Relaxed point defects in Ga2Ge3Zn3N8 (P-4)

Each is one defect in a periodic cell, named by the atoms that it adds and removes. Nearby atoms may have rearranged, and its site needn't be the most stable one. Unless it was free, the lattice is the bulk crystal's, which may come from another functional.

Zn in place of one Ga atom (Ga9Ge15N40Zn16, charge -1), relaxed in r2SCAN:
80
Lattice="0 4.5346 8.8111 9.0693 -4.5346 0 4.5346 9.0693 0" pbc="T T T"
Ga 4.525 0.005 0
Ga 9.067 -0.009 -0.001
Ga 2.261 2.267 0.006
Ga 11.343 2.263 0.008
N 3.324 -1.073 1.098
N 7.853 -1.075 1.101
N 1.247 1.12 1.135
N 5.744 1.078 1.1
N 10.269 1.062 1.1
N 12.358 3.411 1.133
N 3.335 3.471 1.096
N 7.862 3.457 1.097
N 5.751 5.608 1.098
N 10.279 5.609 1.101
Zn 9.073 -2.279 2.199
Ge 2.264 0.018 2.2
Ge 6.801 -0.002 2.209
Zn 4.531 2.27 2.211
Zn 9.071 2.264 2.213
Ge 2.267 4.531 2.21
Ge 6.805 4.536 2.205
Ge 11.341 4.513 2.198
Zn 4.532 6.81 2.198
Zn 9.068 6.804 2.196
N 5.676 -1.013 3.308
N 3.406 1.007 3.318
N 7.925 1.008 3.313
N 1.141 3.528 3.317
N 5.682 3.525 3.31
N 10.2 3.526 3.317
N 3.394 5.538 3.314
N 7.928 5.549 3.304
N 12.455 5.539 3.306
N 5.685 8.057 3.306
Ge 4.54 -0.002 4.408
Ge 9.07 -0.001 4.413
Zn 2.268 2.264 4.405
Zn 6.805 2.266 4.413
Zn 11.331 2.264 4.401
Ge 4.535 4.532 4.403
Ge 9.067 4.539 4.403
Zn 6.805 6.805 4.4
Zn 11.341 6.799 4.4
Ge 4.535 9.066 4.39
N 8.059 -1.15 5.497
N 5.544 1.14 5.5
N 10.074 1.151 5.5
N 3.532 3.39 5.497
N 8.056 3.407 5.493
N 5.544 5.681 5.495
N 10.079 5.679 5.498
N 3.525 7.925 5.492
N 8.063 7.923 5.501
N 5.543 10.198 5.485
Zn 6.816 0 6.614
Ge 4.536 2.266 6.604
Ge 9.049 2.266 6.608
Zn 2.255 4.529 6.609
Zn 6.796 4.534 6.596
Zn 11.339 4.533 6.597
Ge 4.533 6.805 6.597
Ge 9.073 6.799 6.603
Zn 6.805 9.074 6.594
Ge 4.553 11.338 6.602
N 7.947 1.249 7.675
N 5.598 3.337 7.713
N 10.144 3.328 7.705
N 7.99 5.743 7.712
N 3.459 5.753 7.707
N 10.147 7.85 7.71
N 5.613 7.861 7.708
N 3.46 10.276 7.703
N 8.006 10.267 7.713
N 5.654 12.354 7.671
Ga 6.803 2.264 8.801
Zn -0.001 4.535 8.81
Ga 6.801 6.803 8.81
Ga 4.537 9.079 8.807
Ga 9.082 9.065 8.81
Ga 6.799 11.341 8.799

Zn in place of one Ge atom (Ga10Ge14N40Zn16, charge -2), relaxed in r2SCAN:
80
Lattice="0 4.5346 8.8111 9.0693 -4.5346 0 4.5346 9.0693 0" pbc="T T T"
Ga 6.797 -2.272 0.002
Ga 4.533 9.076 0.026
N 3.359 -1.08 1.078
N 7.852 -1.062 1.085
N 1.224 1.079 1.1
N 5.751 1.076 1.102
N 10.277 1.073 1.092
N 7.861 3.449 1.092
N 3.326 3.461 1.089
N 12.375 3.464 1.092
N 5.753 5.59 1.076
N 10.252 5.603 1.069
Zn 9.062 -2.294 2.223
Ge 6.8 -0.008 2.212
Zn 4.529 2.267 2.204
Zn 9.073 2.265 2.21
Ge 2.268 4.532 2.203
Ge 6.807 4.536 2.199
Ge 11.341 4.567 2.213
Zn 4.549 6.826 2.211
Zn 9.071 6.797 2.205
Ge 6.799 9.034 2.21
N 12.396 5.617 3.234
N 5.742 7.984 3.232
N 5.665 -1.001 3.314
N 3.396 1.018 3.298
N 7.928 1.004 3.311
N 1.143 3.528 3.302
N 5.682 3.524 3.304
N 10.211 3.513 3.298
N 3.397 5.539 3.294
N 7.942 5.524 3.309
Ge 4.52 0.007 4.399
Ge 9.067 -0.017 4.409
Zn 2.25 2.252 4.419
Zn 6.804 2.265 4.404
Ge 4.543 4.549 4.399
Ge 9.087 4.522 4.4
Zn 2.288 6.809 4.418
Zn 6.792 6.819 4.38
Zn 11.354 6.779 4.39
Zn 4.54 9.069 4.401
N 8.053 -1.142 5.509
N 5.542 1.144 5.497
N 10.07 1.128 5.5
N 3.539 3.407 5.494
N 8.065 3.385 5.499
N 5.554 5.677 5.499
N 10.074 5.673 5.503
N 8.06 7.93 5.502
N 3.45 7.863 5.567
N 5.615 10.28 5.572
Ge 4.531 2.271 6.598
Ge 9.075 2.26 6.605
Zn 2.271 4.53 6.612
Zn 6.8 4.538 6.587
Zn 11.364 4.528 6.586
Ge 4.501 6.806 6.586
Ge 9.067 6.8 6.59
Zn 6.771 9.079 6.582
Zn 11.336 9.062 6.597
Ge 4.572 11.336 6.601
N 7.988 1.209 7.714
N 5.623 3.323 7.7
N 10.132 3.32 7.724
N 3.471 5.719 7.733
N 7.992 5.745 7.705
N 5.608 7.841 7.711
N 10.14 7.852 7.705
N 3.461 10.293 7.717
N 8.003 10.282 7.712
N 5.607 12.423 7.746
Ga 4.547 4.528 8.809
Ga 9.065 4.533 8.807
Ga 2.273 6.79 8.806
Ga 6.796 6.8 8.802
Ga 11.342 6.805 8.808
Ga 4.537 9.067 8.788
Ga 9.064 9.067 8.797
Ga 6.808 11.344 8.809

Zn in place of one Ge atom (Ga10Ge14N40Zn16, charge -1, atomic moments summing to 0.8 μB), relaxed in r2SCAN:
80
Lattice="0 4.5346 8.8111 9.0693 -4.5346 0 4.5346 9.0693 0" pbc="T T T"
Ga 0 0.009 0.018
Ga 6.805 6.806 0.002
N 3.358 -1.083 1.078
N 7.852 -1.065 1.087
N 1.222 1.079 1.097
N 5.749 1.074 1.1
N 10.277 1.076 1.095
N 7.861 3.449 1.093
N 3.326 3.462 1.091
N 12.388 3.461 1.098
N 5.752 5.591 1.08
N 10.264 5.603 1.08
Zn 9.069 -2.279 2.208
Ge 6.801 -0.004 2.211
Zn 4.53 2.267 2.203
Zn 9.073 2.265 2.212
Ge 2.27 4.535 2.203
Ge 6.806 4.531 2.201
Ge 11.348 4.549 2.218
Zn 4.549 6.811 2.212
Zn 9.069 6.795 2.206
Ge 6.805 9.041 2.199
N 12.415 5.629 3.244
N 5.734 7.997 3.236
N 5.666 -1.004 3.31
N 3.392 1.015 3.299
N 7.929 1.004 3.31
N 1.144 3.529 3.3
N 5.68 3.521 3.305
N 10.215 3.516 3.306
N 3.397 5.544 3.3
N 7.938 5.526 3.308
Ge 4.52 0.005 4.397
Ge 9.069 -0.01 4.407
Zn 2.256 2.265 4.409
Zn 6.805 2.265 4.404
Ge 4.542 4.543 4.397
Ge 9.081 4.524 4.403
Zn 2.284 6.807 4.422
Zn 6.786 6.804 4.381
Zn 11.344 6.79 4.394
Zn 4.554 9.055 4.405
N 8.053 -1.142 5.504
N 5.541 1.14 5.495
N 10.074 1.129 5.502
N 3.533 3.402 5.494
N 8.064 3.385 5.5
N 5.549 5.673 5.499
N 10.074 5.677 5.5
N 8.047 7.929 5.497
N 3.462 7.878 5.563
N 5.614 10.291 5.566
Zn 6.801 -0.005 6.596
Ge 4.534 2.268 6.593
Ge 9.076 2.262 6.605
Zn 2.272 4.533 6.612
Zn 6.8 4.535 6.588
Zn 11.358 4.53 6.587
Ge 4.5 6.798 6.589
Ge 9.063 6.798 6.591
Zn 6.771 9.065 6.585
Ge 4.553 11.349 6.612
N 7.989 1.207 7.711
N 5.62 3.318 7.7
N 10.134 3.322 7.723
N 3.47 5.719 7.733
N 7.99 5.744 7.706
N 5.606 7.846 7.705
N 10.139 7.855 7.703
N 3.459 10.292 7.717
N 7.993 10.275 7.703
N 5.612 12.418 7.741
Ga 6.802 2.261 8.809
Ga 4.548 4.527 8.808
Ga 9.068 4.535 8.807
Ga 2.273 6.795 8.804
Ga 6.796 6.799 8.802
Ga 11.34 6.804 8.809
Ga 4.535 9.067 8.792
Ga 9.065 9.059 8.803

Ga in place of one N atom (Ga11Ge15N39Zn15, charge +2), relaxed in r2SCAN:
80
Lattice="0 4.5346 8.8111 9.0693 -4.5346 0 4.5346 9.0693 0" pbc="T T T"
Ga 9.017 4.537 0.011
N 3.48 3.454 0.935
N 3.328 -1.053 1.073
N 7.862 -1.033 1.104
N 1.244 1.084 1.057
N 5.75 1.081 1.067
N 10.293 1.09 1.098
N 7.835 3.458 1.107
N 12.385 3.481 1.085
N 5.752 5.64 1.072
N 10.248 5.622 1.084
Zn 8.803 -2.538 1.87
Ge 2.47 4.551 2.005
Ge 2.282 -0.004 2.191
Ge 6.779 0.036 2.211
Zn 4.569 2.281 2.167
Zn 9.054 2.262 2.222
Ge 11.27 4.511 2.186
Ge 6.787 4.554 2.195
Zn 4.551 6.833 2.172
Zn 9.048 6.81 2.196
N 5.697 -1.028 3.284
N 3.461 0.979 3.269
N 7.848 1.077 3.33
N 10.177 3.529 3.31
N 5.646 3.553 3.287
N 12.418 5.548 3.29
N 3.384 5.573 3.281
N 7.914 5.558 3.294
N 5.679 8.086 3.294
Ga 1.101 3.283 3.382
Ge 4.599 -0.036 4.4
Zn 6.746 2.348 4.424
Zn 11.285 2.261 4.387
Ge 4.53 4.565 4.372
Ge 9.042 4.554 4.402
Zn 6.805 6.811 4.388
Zn 11.309 6.799 4.422
Ge 4.504 9.06 4.363
Ge 8.801 0.101 4.613
Zn 2.579 1.943 4.675
N 5.485 10.291 5.427
N 5.528 1.172 5.505
N 10.011 1.199 5.54
N 3.507 3.428 5.494
N 8.03 3.427 5.505
N 5.534 5.689 5.466
N 10.059 5.679 5.497
N 3.507 7.939 5.467
N 8.073 7.936 5.474
N 12.384 7.96 5.661
Ge 4.544 2.296 6.625
Ge 9.036 2.345 6.639
Zn 11.33 4.548 6.581
Zn 2.233 4.58 6.58
Zn 6.79 4.579 6.586
Ge 4.535 6.816 6.557
Ge 9.058 6.802 6.6
Zn 6.833 9.06 6.58
Ge 4.47 11.39 6.604
Zn 11.222 9.138 6.734
N 5.657 7.866 7.625
N 7.975 1.264 7.749
N 5.602 3.372 7.703
N 10.146 3.366 7.725
N 3.461 5.757 7.662
N 7.984 5.751 7.707
N 3.459 10.286 7.691
N 7.973 10.302 7.691
N 5.605 12.411 7.677
N 10.083 7.856 7.753
Ga 4.627 9.107 8.703
Ga 9.055 -0.014 8.754
Ga 6.742 2.301 8.803
Ga 4.52 4.575 8.792
Ga 9.08 4.579 8.799
Ga 2.302 6.83 8.752
Ga 6.802 6.816 8.79
Ga 11.335 6.822 8.787
Ga 6.799 11.37 8.793

Ga in place of one N atom (Ga11Ge15N39Zn15, charge +4), loosely relaxed in r2SCAN:
80
Lattice="0 4.5346 8.8111 9.0693 -4.5346 0 4.5346 9.0693 0" pbc="T T T"
Ga 9.064 4.546 0.004
Ga 6.832 6.797 0.004
N 1.272 1.02 1.026
N 3.35 -1.081 1.082
N 7.842 -1.025 1.056
N 5.759 1.089 1.078
N 10.269 1.088 1.126
N 3.364 3.431 1.075
N 7.867 3.474 1.093
N 12.41 3.473 1.107
N 5.755 5.615 1.093
N 10.288 5.632 1.087
Zn 8.969 -2.401 1.687
Ge 2.416 4.631 2.068
Ge 6.787 0.025 2.19
Zn 4.583 2.265 2.191
Zn 9.095 2.342 2.199
Ge 6.82 4.548 2.205
Ge 11.332 4.558 2.179
Zn 4.558 6.798 2.173
Zn 9.067 6.803 2.194
Ge 6.83 9.032 2.188
N 5.705 -1.007 3.288
N 3.446 0.969 3.262
N 7.907 1.092 3.275
N 5.67 3.546 3.29
N 10.252 3.568 3.318
N 3.361 5.532 3.334
N 7.948 5.549 3.302
N 12.533 5.589 3.328
N 5.698 8.029 3.289
Ga 0.268 2.54 3.966
Ge 4.578 -0.024 4.398
Zn 11.336 2.297 4.395
Zn 6.758 2.354 4.429
Ge 4.567 4.549 4.403
Ge 9.071 4.549 4.404
Zn 6.837 6.784 4.398
Zn 11.205 6.778 4.405
Ge 4.537 8.935 4.391
Zn 2.604 2.101 4.535
Ge 8.875 0.315 4.585
N 5.484 10.295 5.388
N 8.081 -1.168 5.465
N 5.555 1.156 5.487
N 3.546 3.425 5.513
N 8.069 3.406 5.502
N 5.556 5.693 5.479
N 10.074 5.667 5.525
N 3.52 7.914 5.518
N 8.076 7.934 5.48
N 10.103 1.216 5.557
Ge 4.562 2.279 6.621
Zn 2.289 4.546 6.613
Zn 11.34 4.54 6.601
Zn 6.808 4.569 6.589
Ge 4.558 6.789 6.597
Ge 9.066 6.812 6.602
Zn 6.861 9.044 6.611
Ge 9.065 2.351 6.661
Zn 11.268 9.116 6.663
Ge 4.535 11.329 6.696
N 8.002 1.217 7.711
N 5.62 3.358 7.69
N 3.484 5.744 7.695
N 7.994 5.768 7.703
N 5.632 7.881 7.672
N 10.146 7.863 7.717
N 3.457 10.268 7.732
N 7.999 10.285 7.691
N 5.641 12.389 7.696
N 10.162 3.361 7.753
Ga 6.758 2.285 8.77
Ga 4.546 4.546 8.805
Ga 9.069 4.593 8.785
Ga 2.311 6.797 8.764
Ga 6.815 6.823 8.803
Ga 11.343 6.832 8.809
Ga 4.594 9.072 8.791
Ga 4.542 13.562 8.763

Ga in place of one N atom (Ga11Ge15N39Zn15, charge -2), loosely relaxed in r2SCAN:
80
Lattice="0 4.5346 8.8111 9.0693 -4.5346 0 4.5346 9.0693 0" pbc="T T T"
Ga 6.757 -2.272 0.012
Ga 2.284 2.306 0.013
Ga 6.791 2.251 0.014
Ga 9.04 4.52 0.007
Ga 9.091 0.023 0.061
N 7.772 -1.038 1.032
N 1.244 0.99 0.987
N 10.301 1.177 1.039
N 3.432 3.513 0.988
N 3.343 -1.072 1.1
N 5.721 1.082 1.109
N 7.835 3.461 1.102
N 12.398 3.465 1.056
N 5.773 5.639 1.063
N 10.255 5.578 1.104
Zn 8.872 -2.451 2.006
Ge 2.339 4.592 2.141
Ge 2.285 0.031 2.208
Ge 6.797 0.012 2.221
Zn 9.039 2.217 2.214
Zn 4.501 2.308 2.205
Ge 6.787 4.549 2.197
Ge 11.287 4.454 2.2
Zn 9.072 6.8 2.209
Zn 4.582 6.853 2.167
N 5.727 -1.069 3.308
N 3.506 0.929 3.306
N 7.818 1.093 3.337
Ga 1.149 3.197 3.301
N 10.149 3.48 3.313
N 5.652 3.567 3.302
N 12.386 5.431 3.304
N 7.921 5.547 3.305
N 3.472 5.657 3.279
N 5.707 8.081 3.302
Zn 11.308 2.233 4.41
Zn 6.749 2.328 4.422
Ge 9.053 4.53 4.409
Ge 4.517 4.579 4.389
Zn 6.806 6.811 4.402
Zn 11.4 6.781 4.408
Ge 9.142 9.011 4.406
Ge 4.541 9.06 4.395
Ge 9.007 0.054 4.457
Zn 2.481 2.079 4.604
N 5.548 1.145 5.511
N 8.024 3.432 5.528
N 5.558 5.693 5.501
N 10.078 5.665 5.495
N 3.516 7.917 5.493
N 8.09 7.904 5.493
N 10.026 1.235 5.58
N 3.607 3.433 5.567
N 12.496 7.947 5.601
N 5.535 10.1 5.587
Zn 2.239 4.558 6.549
Ge 4.57 2.28 6.624
Zn 11.346 4.531 6.597
Zn 6.786 4.564 6.633
Ge 4.537 6.809 6.595
Ge 9.076 6.782 6.611
Zn 6.852 9.025 6.619
Zn 11.311 9.099 6.649
Ge 4.538 11.341 6.556
Ge 9.046 2.339 6.658
N 7.975 1.242 7.741
N 5.61 3.335 7.736
N 7.998 5.747 7.73
N 3.456 5.756 7.696
N 5.652 7.834 7.69
N 10.111 7.883 7.705
N 3.47 10.292 7.68
N 8.007 10.287 7.709
N 5.626 12.377 7.664
N 10.144 3.375 7.751
Ga 0.009 4.508 8.744
Ga 11.35 6.828 8.748
Ga 4.592 9.098 8.733
Ga 4.524 4.559 8.81
Ga 6.821 11.37 8.789

Ga in place of one N atom (Ga11Ge15N39Zn15, charge +1, atomic moments summing to 0.7 μB), loosely relaxed in r2SCAN:
80
Lattice="0 4.5346 8.8111 9.0693 -4.5346 0 4.5346 9.0693 0" pbc="T T T"
Ga 6.753 -2.239 0.002
Ga 9.085 0.044 0.003
Ga 9.023 4.543 0.002
N 1.243 1.05 1.018
N 3.462 3.484 0.951
N 3.332 -1.059 1.079
N 7.872 -1.05 1.118
N 5.749 1.077 1.082
N 10.294 1.128 1.072
N 7.835 3.467 1.1
N 12.385 3.482 1.069
N 5.759 5.644 1.062
N 10.249 5.615 1.089
Zn 8.832 -2.57 1.933
Ge 2.445 4.599 2.043
Ge 2.277 0.004 2.185
Ge 6.787 0.028 2.222
Zn 4.548 2.294 2.167
Zn 9.044 2.254 2.213
Ge 11.266 4.491 2.188
Ge 6.786 4.558 2.191
Zn 9.052 6.808 2.2
Zn 4.567 6.851 2.161
N 5.695 -1.032 3.292
N 3.456 0.98 3.272
N 7.843 1.082 3.335
Ga 1.094 3.289 3.306
N 10.161 3.511 3.31
N 5.646 3.559 3.285
N 12.386 5.5 3.305
N 3.43 5.625 3.273
N 7.912 5.558 3.296
N 5.683 8.094 3.297
Zn 6.746 2.345 4.419
Zn 11.294 2.257 4.393
Ge 9.042 4.549 4.401
Ge 4.526 4.578 4.366
Zn 6.796 6.812 4.387
Zn 11.328 6.8 4.421
Ge 9.122 9.037 4.396
Ge 4.502 9.055 4.379
Ge 8.875 0.102 4.575
Zn 2.506 1.948 4.654
N 5.521 1.174 5.497
N 3.493 3.425 5.474
N 8.026 3.431 5.509
N 5.536 5.686 5.478
N 10.06 5.68 5.495
N 3.505 7.928 5.483
N 8.067 7.932 5.475
N 5.488 10.218 5.497
N 10.021 1.221 5.561
N 12.424 7.965 5.634
Ge 4.535 2.3 6.609
Ge 9.036 2.351 6.645
Zn 11.33 4.547 6.584
Zn 2.234 4.582 6.581
Zn 6.789 4.576 6.595
Ge 4.534 6.812 6.571
Ge 9.055 6.802 6.598
Zn 6.825 9.052 6.592
Ge 4.481 11.377 6.594
Zn 11.243 9.134 6.695
N 5.652 7.855 7.647
N 7.969 1.263 7.74
N 5.599 3.362 7.705
N 10.144 3.373 7.734
N 3.461 5.756 7.677
N 7.985 5.751 7.714
N 10.085 7.874 7.728
N 3.452 10.293 7.688
N 7.977 10.304 7.687
N 5.606 12.405 7.669
Ga 9.057 -0.012 8.742
Ga 4.613 9.109 8.708
Ga 4.523 4.569 8.801
Ga 2.299 6.84 8.771
Ga 6.799 6.811 8.801
Ga 11.33 6.836 8.765
Ga 6.802 11.375 8.786

Ga in place of one N atom (Ga11Ge15N39Zn15, charge -1, atomic moments summing to 0.7 μB), loosely relaxed in r2SCAN:
80
Lattice="0 4.5346 8.8111 9.0693 -4.5346 0 4.5346 9.0693 0" pbc="T T T"
Ga 6.765 -2.262 0.014
Ga 4.529 0.019 0
Ga 9.093 0.027 0.045
Ga 2.294 2.302 0.001
Ga 6.8 2.253 0.01
Ga 9.041 4.528 0.006
N 1.245 1 0.991
N 10.301 1.164 1.045
N 3.438 3.508 0.985
N 3.344 -1.075 1.097
N 7.827 -1.059 1.08
N 5.74 1.07 1.102
N 7.839 3.461 1.101
N 12.397 3.468 1.063
N 5.773 5.637 1.066
N 10.259 5.588 1.102
Zn 8.877 -2.523 2.006
Ge 2.374 4.615 2.118
Ge 2.285 0.018 2.198
Ge 6.801 0.009 2.228
Zn 9.042 2.229 2.212
Zn 4.522 2.3 2.185
Ge 6.791 4.549 2.197
Ge 11.284 4.462 2.201
Zn 9.071 6.798 2.21
Zn 4.585 6.854 2.166
N 5.721 -1.062 3.309
N 3.496 0.941 3.29
N 7.829 1.088 3.338
Ga 1.138 3.229 3.297
N 10.156 3.483 3.314
N 5.653 3.559 3.298
N 12.382 5.443 3.318
N 7.923 5.546 3.306
N 3.473 5.655 3.281
N 5.705 8.085 3.306
Zn 11.313 2.243 4.41
Zn 6.753 2.33 4.423
Ge 9.056 4.532 4.409
Ge 4.524 4.576 4.383
Zn 6.806 6.806 4.4
Zn 11.384 6.788 4.423
Ge 9.136 9.016 4.403
Ge 4.532 9.054 4.398
Ge 8.981 0.087 4.497
Zn 2.463 2.005 4.606
N 5.538 1.155 5.504
N 3.551 3.417 5.518
N 8.032 3.427 5.524
N 5.554 5.683 5.498
N 10.078 5.666 5.499
N 3.518 7.915 5.498
N 8.085 7.91 5.49
N 10.038 1.235 5.585
N 12.488 7.959 5.61
N 5.523 10.123 5.577
Ge 4.552 2.285 6.613
Zn 11.345 4.532 6.599
Zn 2.245 4.565 6.573
Zn 6.792 4.562 6.622
Ge 4.542 6.804 6.594
Ge 9.073 6.786 6.609
Zn 6.844 9.026 6.619
Ge 4.521 11.348 6.573
Ge 9.048 2.34 6.661
Zn 11.289 9.11 6.658
N 7.974 1.246 7.74
N 5.609 3.338 7.723
N 7.999 5.742 7.728
N 3.465 5.751 7.698
N 5.655 7.834 7.685
N 10.106 7.879 7.712
N 3.466 10.29 7.687
N 8.001 10.29 7.703
N 5.623 12.381 7.668
N 10.149 3.372 7.753
Ga 9.073 -0.025 8.742
Ga 4.6 9.098 8.731
Ga 11.347 6.832 8.753
Ga 6.819 11.366 8.789

Ga in place of one Zn atom (Ga11Ge15N40Zn14, charge +1), relaxed in r2SCAN:
80
Lattice="0 4.5346 8.8111 9.0693 -4.5346 0 4.5346 9.0693 0" pbc="T T T"
Ga 9.073 4.526 0.004
Ga 6.804 6.803 0.008
N 3.327 -1.064 1.105
N 7.86 -1.076 1.097
N 1.21 1.081 1.093
N 5.744 1.074 1.1
N 10.281 1.063 1.103
N 3.334 3.453 1.094
N 7.859 3.454 1.099
N 12.396 3.457 1.097
N 5.747 5.608 1.101
N 10.278 5.612 1.096
Zn 9.059 -2.271 2.188
Ge 6.804 -0.001 2.206
Zn 4.554 2.27 2.193
Zn 9.074 2.269 2.208
Ge 2.285 4.536 2.193
Ge 6.807 4.531 2.207
Ge 11.336 4.535 2.203
Zn 4.536 6.8 2.206
Zn 9.067 6.798 2.207
Ge 6.788 9.067 2.195
N 5.661 -0.996 3.304
N 3.354 1.048 3.34
N 7.946 0.994 3.306
N 1.185 3.487 3.339
N 5.68 3.514 3.311
N 10.215 3.526 3.307
N 3.391 5.541 3.31
N 7.927 5.542 3.308
N 12.465 5.552 3.304
N 5.682 8.061 3.31
Ge 9.07 0.002 4.417
Ga 2.268 2.267 4.402
Zn 6.818 2.26 4.403
Zn 11.339 2.276 4.403
Ge 4.539 4.533 4.388
Ge 9.072 4.534 4.401
Zn 6.803 6.79 4.405
Zn 11.327 6.805 4.395
Ge 4.533 9.07 4.386
Ge 9.072 9.065 4.416
N 8.06 -1.147 5.495
N 5.544 1.144 5.496
N 10.088 1.141 5.498
N 3.488 3.349 5.466
N 8.062 3.391 5.496
N 5.531 5.662 5.495
N 10.08 5.68 5.494
N 3.54 7.942 5.495
N 8.055 7.926 5.497
N 5.584 10.252 5.466
Ge 4.538 2.25 6.612
Ge 9.071 2.27 6.599
Zn 2.267 4.545 6.613
Zn 6.803 4.531 6.592
Zn 11.336 4.537 6.591
Ge 4.536 6.803 6.594
Ge 9.07 6.796 6.6
Zn 6.812 9.053 6.613
Zn 11.335 9.065 6.604
Ge 4.533 11.352 6.61
N 7.992 1.212 7.705
N 5.6 3.326 7.701
N 10.149 3.326 7.706
N 3.463 5.743 7.703
N 7.99 5.741 7.707
N 5.612 7.859 7.703
N 10.146 7.852 7.711
N 3.471 10.277 7.7
N 7.99 10.276 7.716
N 5.617 12.397 7.713
Ga 9.063 0.004 8.807
Ga 6.799 2.267 8.804
Ga 4.537 4.537 8.809
Ga 9.068 4.533 8.803
Ga 2.271 6.804 8.8
Ga 6.805 6.8 8.807
Ga 11.34 6.797 8.809
Ga 4.543 9.07 8.806

Ge in place of one N atom (Ga10Ge16N39Zn15, charge +1), loosely relaxed in r2SCAN:
80
Lattice="0 4.5346 8.8111 9.0693 -4.5346 0 4.5346 9.0693 0" pbc="T T T"
Ga 6.76 -2.25 0.003
Ga 9.085 0.048 0.003
N 1.239 1.024 1
N 3.422 3.503 0.989
N 3.333 -1.069 1.078
N 7.88 -1.053 1.125
N 5.746 1.075 1.089
N 10.285 1.154 1.058
N 7.835 3.473 1.092
N 12.383 3.481 1.062
N 5.755 5.643 1.059
N 10.251 5.611 1.088
Zn 8.853 -2.587 1.964
Ge 2.422 4.664 2.069
Ge 2.276 -0.002 2.179
Ge 6.786 0.024 2.227
Zn 4.535 2.298 2.174
Zn 9.034 2.265 2.203
Ge 11.266 4.482 2.187
Ge 6.787 4.562 2.186
Zn 9.054 6.804 2.198
Zn 4.578 6.865 2.155
N 5.698 -1.038 3.296
N 3.457 0.97 3.27
N 7.846 1.086 3.33
Ge 1.095 3.278 3.278
N 10.156 3.504 3.308
N 5.646 3.563 3.281
N 12.378 5.474 3.31
N 7.912 5.558 3.297
N 3.448 5.656 3.278
N 5.687 8.094 3.3
Zn 6.744 2.348 4.415
Zn 11.302 2.27 4.401
Ge 9.044 4.549 4.399
Ge 4.527 4.585 4.362
Zn 6.793 6.81 4.389
Zn 11.339 6.795 4.417
Ge 4.502 9.046 4.387
Ge 9.116 9.031 4.395
Ge 8.909 0.145 4.565
Zn 2.471 1.935 4.637
N 5.52 1.173 5.487
N 3.48 3.423 5.456
N 8.028 3.432 5.508
N 5.534 5.684 5.486
N 10.063 5.68 5.494
N 3.505 7.925 5.495
N 8.062 7.929 5.478
N 5.491 10.181 5.528
N 10.037 1.237 5.573
N 12.468 7.968 5.596
Ge 4.53 2.294 6.599
Zn 11.33 4.547 6.588
Zn 2.241 4.583 6.591
Zn 6.79 4.574 6.596
Ge 4.531 6.81 6.582
Ge 9.056 6.801 6.595
Zn 6.82 9.039 6.606
Ge 4.49 11.367 6.59
Ge 9.037 2.357 6.651
Zn 11.261 9.128 6.662
N 7.968 1.259 7.729
N 5.598 3.356 7.702
N 10.144 3.375 7.741
N 3.461 5.758 7.691
N 7.984 5.753 7.715
N 5.637 7.852 7.669
N 10.092 7.885 7.707
N 3.448 10.297 7.688
N 7.978 10.303 7.682
N 5.609 12.4 7.662
Ga 9.057 -0.016 8.734
Ga 4.591 9.105 8.725
Ga 4.523 4.563 8.805
Ga 2.29 6.839 8.788
Ga 6.796 6.809 8.807
Ga 11.328 6.848 8.751
Ga 9.029 9.081 8.805
Ga 6.802 11.37 8.781

Ge in place of one N atom (Ga10Ge16N39Zn15, charge +3), relaxed in r2SCAN:
80
Lattice="0 4.5346 8.8111 9.0693 -4.5346 0 4.5346 9.0693 0" pbc="T T T"
Ga 9.031 4.53 0.016
N 3.484 3.45 0.955
N 3.339 -1.063 1.088
N 7.888 -1.047 1.123
N 1.256 1.081 1.079
N 5.765 1.069 1.081
N 10.296 1.102 1.095
N 7.851 3.45 1.112
N 12.396 3.468 1.095
N 5.761 5.625 1.087
N 10.26 5.611 1.095
Zn 8.806 -2.565 1.911
Ge 2.511 4.61 1.977
Ge 6.783 0.019 2.221
Zn 4.581 2.271 2.178
Zn 9.064 2.268 2.224
Ge 6.805 4.543 2.206
Ge 11.274 4.493 2.194
Zn 4.577 6.835 2.176
Zn 9.058 6.799 2.21
Ge 6.83 9.052 2.207
N 5.702 -1.033 3.298
N 3.46 0.984 3.285
N 7.89 1.048 3.329
Ge 1.115 3.3 3.323
N 5.666 3.533 3.295
N 10.191 3.511 3.326
N 7.928 5.546 3.307
N 12.416 5.524 3.311
N 3.398 5.566 3.301
N 5.689 8.075 3.309
Zn 6.769 2.337 4.433
Zn 11.306 2.259 4.409
Ge 4.553 4.545 4.384
Ge 9.055 4.543 4.412
Zn 6.816 6.797 4.398
Zn 11.307 6.781 4.428
Ge 4.508 9.038 4.38
Ge 9.136 9.029 4.413
Ge 8.809 0.112 4.645
Zn 2.533 1.943 4.674
N 5.55 1.16 5.508
N 10.042 1.174 5.549
N 3.51 3.408 5.493
N 8.05 3.405 5.514
N 5.545 5.673 5.478
N 10.071 5.665 5.509
N 3.517 7.921 5.488
N 8.079 7.927 5.484
N 5.49 10.246 5.471
N 12.425 7.933 5.643
Ge 4.556 2.276 6.631
Zn 11.343 4.54 6.59
Zn 2.261 4.559 6.608
Zn 6.801 4.563 6.592
Ge 4.548 6.798 6.573
Ge 9.065 6.79 6.603
Zn 6.843 9.044 6.592
Ge 4.491 11.37 6.628
Ge 9.054 2.331 6.651
Zn 11.242 9.121 6.723
N 5.669 7.85 7.638
N 7.99 1.244 7.749
N 5.616 3.356 7.711
N 10.163 3.353 7.734
N 3.476 5.743 7.684
N 7.994 5.737 7.712
N 10.099 7.852 7.745
N 3.469 10.274 7.706
N 7.985 10.289 7.698
N 5.62 12.401 7.697
Ga 4.646 9.091 8.71
Ga 6.758 2.277 8.809
Ga 4.535 4.557 8.807
Ga 9.092 4.569 8.796
Ga 2.315 6.819 8.763
Ga 6.817 6.803 8.802
Ga 11.349 6.83 8.774
Ga 13.598 9.045 8.765
Ga 6.816 11.354 8.809
